Relaxed crystal structures

Ba2SiO4 (Pnma), relaxed in r2SCAN:
{"group": "Pnma", "cell": {"a": 12.388, "b": 7.808, "c": 5.417}, "sites": [["Ba", "4a", 0, 0, 0], ["Ba", "4c", 0.2855, 0.25, 0.9836], ["Si", "4c", 0.1015, 0.25, 0.4366], ["O", "4c", 0.0941, 0.25, 0.7379], ["O", "4c", 0.478, 0.25, 0.1811], ["O", "8d", 0.1639, 0.0799, 0.3262]]}
